Relaxed structures from a DFT study of RuH2 adsorbed on Ru(0001)

They can include metastable forms and reference structures, such as a clean host or a free molecule. Learned potentials proposed many of the starting structures, and made any amorphous part.

A slab (H2Ru65), relaxed in rev-vdW-DF2 with the first 32 atoms held:
67
Lattice="10.8425 0 0 -5.4212 9.3898 0 0 0 22.5" pbc="T T F"
Ru 0 1.565 6
Ru 2.711 1.565 6
Ru 5.421 1.565 6
Ru 8.132 1.565 6
Ru -1.355 3.912 6
Ru 1.355 3.912 6
Ru 4.066 3.912 6
Ru 6.777 3.912 6
Ru -2.711 6.26 6
Ru 0 6.26 6
Ru 2.711 6.26 6
Ru 5.421 6.26 6
Ru -4.066 8.607 6
Ru -1.355 8.607 6
Ru 1.355 8.607 6
Ru 4.066 8.607 6
Ru 1.355 0.783 8.138
Ru 4.066 0.783 8.138
Ru 6.777 0.783 8.138
Ru 9.487 0.783 8.138
Ru 0 3.13 8.138
Ru 2.711 3.13 8.138
Ru 5.421 3.13 8.138
Ru 8.132 3.13 8.138
Ru -1.355 5.477 8.138
Ru 1.355 5.477 8.138
Ru 4.066 5.477 8.138
Ru 6.777 5.477 8.138
Ru -2.711 7.825 8.138
Ru 0 7.825 8.138
Ru 2.711 7.825 8.138
Ru 5.421 7.825 8.138
Ru -0.001 1.561 10.277
Ru 2.712 1.564 10.269
Ru 5.425 1.565 10.267
Ru 8.135 1.563 10.264
Ru -1.337 3.913 10.252
Ru 1.371 3.911 10.28
Ru 4.068 3.911 10.271
Ru 6.779 3.909 10.267
Ru 2.719 6.247 10.28
Ru -2.707 6.258 10.266
Ru 0.002 6.259 10.258
Ru 5.423 6.259 10.269
Ru -4.062 8.605 10.265
Ru -1.352 8.605 10.266
Ru 1.364 8.591 10.252
Ru 4.069 8.61 10.277
Ru 1.336 0.782 12.332
Ru 4.047 0.764 12.334
Ru 0.038 3.147 12.332
Ru 2.716 3.117 12.332
Ru -1.355 5.466 12.33
Ru 1.344 5.484 12.33
Ru 4.079 5.479 12.332
Ru 6.783 5.504 12.334
Ru -2.71 7.824 12.324
Ru 0.01 7.831 12.33
Ru 2.715 7.783 12.332
Ru 5.412 7.842 12.332
Ru 6.637 0.674 12.354
Ru 9.554 0.744 12.423
Ru 5.451 3.113 12.416
Ru 8.156 3.305 12.355
Ru 7.72 1.802 14.084
H 6.091 2.744 14.096
H 9.222 0.937 14.277

A slab (H2Ru65), relaxed in rev-vdW-DF2 with the first 32 atoms held:
67
Lattice="10.8425 0 0 -5.4212 9.3898 0 0 0 22.5" pbc="T T F"
Ru 0 1.565 6
Ru 2.711 1.565 6
Ru 5.421 1.565 6
Ru 8.132 1.565 6
Ru -1.355 3.912 6
Ru 1.355 3.912 6
Ru 4.066 3.912 6
Ru 6.777 3.912 6
Ru -2.711 6.26 6
Ru 0 6.26 6
Ru 2.711 6.26 6
Ru 5.421 6.26 6
Ru -4.066 8.607 6
Ru -1.355 8.607 6
Ru 1.355 8.607 6
Ru 4.066 8.607 6
Ru 1.355 0.783 8.138
Ru 4.066 0.783 8.138
Ru 6.777 0.783 8.138
Ru 9.487 0.783 8.138
Ru 0 3.13 8.138
Ru 2.711 3.13 8.138
Ru 5.421 3.13 8.138
Ru 8.132 3.13 8.138
Ru -1.355 5.477 8.138
Ru 1.355 5.477 8.138
Ru 4.066 5.477 8.138
Ru 6.777 5.477 8.138
Ru -2.711 7.825 8.138
Ru 0 7.825 8.138
Ru 2.711 7.825 8.138
Ru 5.421 7.825 8.138
Ru 5.43 1.548 10.252
Ru 0.004 1.563 10.265
Ru 2.714 1.563 10.266
Ru 8.135 1.568 10.277
Ru -1.356 3.909 10.277
Ru 1.357 3.911 10.27
Ru 4.07 3.912 10.267
Ru 6.78 3.91 10.264
Ru -2.692 6.26 10.252
Ru 0.015 6.258 10.28
Ru 2.713 6.258 10.271
Ru 5.423 6.257 10.268
Ru -4.062 8.605 10.266
Ru -1.353 8.606 10.258
Ru 1.364 8.595 10.28
Ru 4.068 8.607 10.27
Ru 6.781 0.741 12.333
Ru 1.357 0.782 12.325
Ru 4.076 0.788 12.33
Ru 9.478 0.8 12.333
Ru -0.02 3.13 12.332
Ru 2.691 3.111 12.335
Ru -1.317 5.495 12.333
Ru 1.36 5.465 12.332
Ru -2.711 7.814 12.33
Ru -0.012 7.832 12.33
Ru 2.724 7.827 12.332
Ru 5.428 7.851 12.335
Ru 5.281 3.021 12.355
Ru 8.199 3.091 12.423
Ru 4.095 5.46 12.417
Ru 6.8 5.653 12.355
Ru 6.366 4.149 14.084
H 4.738 5.092 14.097
H 7.867 3.283 14.278

A slab (H2Ru65), relaxed in rev-vdW-DF2 with the first 32 atoms held:
67
Lattice="10.8425 0 0 -5.4212 9.3898 0 0 0 22.5" pbc="T T F"
Ru 0 1.565 6
Ru 2.711 1.565 6
Ru 5.421 1.565 6
Ru 8.132 1.565 6
Ru -1.355 3.912 6
Ru 1.355 3.912 6
Ru 4.066 3.912 6
Ru 6.777 3.912 6
Ru -2.711 6.26 6
Ru 0 6.26 6
Ru 2.711 6.26 6
Ru 5.421 6.26 6
Ru -4.066 8.607 6
Ru -1.355 8.607 6
Ru 1.355 8.607 6
Ru 4.066 8.607 6
Ru 1.355 0.783 8.138
Ru 4.066 0.783 8.138
Ru 6.777 0.783 8.138
Ru 9.487 0.783 8.138
Ru 0 3.13 8.138
Ru 2.711 3.13 8.138
Ru 5.421 3.13 8.138
Ru 8.132 3.13 8.138
Ru -1.355 5.477 8.138
Ru 1.355 5.477 8.138
Ru 4.066 5.477 8.138
Ru 6.777 5.477 8.138
Ru -2.711 7.825 8.138
Ru 0 7.825 8.138
Ru 2.711 7.825 8.138
Ru 5.421 7.825 8.138
Ru 0.004 1.562 10.262
Ru 2.713 1.559 10.262
Ru 5.426 1.557 10.266
Ru 8.136 1.56 10.262
Ru -1.35 3.908 10.272
Ru 1.361 3.908 10.265
Ru 4.069 3.909 10.27
Ru 6.78 3.912 10.267
Ru -2.7 6.259 10.281
Ru 0.002 6.258 10.28
Ru 2.713 6.258 10.26
Ru 5.429 6.256 10.257
Ru -4.061 8.606 10.27
Ru -1.351 8.598 10.278
Ru 1.362 8.606 10.273
Ru 4.068 8.604 10.263
Ru 1.36 0.789 12.326
Ru 4.066 0.752 12.331
Ru 6.772 0.79 12.328
Ru 9.489 0.783 12.323
Ru -0.003 3.125 12.329
Ru 8.135 3.126 12.325
Ru -1.355 5.463 12.331
Ru 1.343 5.489 12.342
Ru 6.799 5.496 12.342
Ru -2.717 7.829 12.332
Ru 0.01 7.83 12.332
Ru 2.722 7.819 12.335
Ru 5.413 7.817 12.331
Ru 2.594 3.065 12.398
Ru 5.531 3.073 12.392
Ru 4.069 5.618 12.392
Ru 4.065 4.089 14.149
H 2.453 3.4 14.208
H 5.677 3.397 14.204
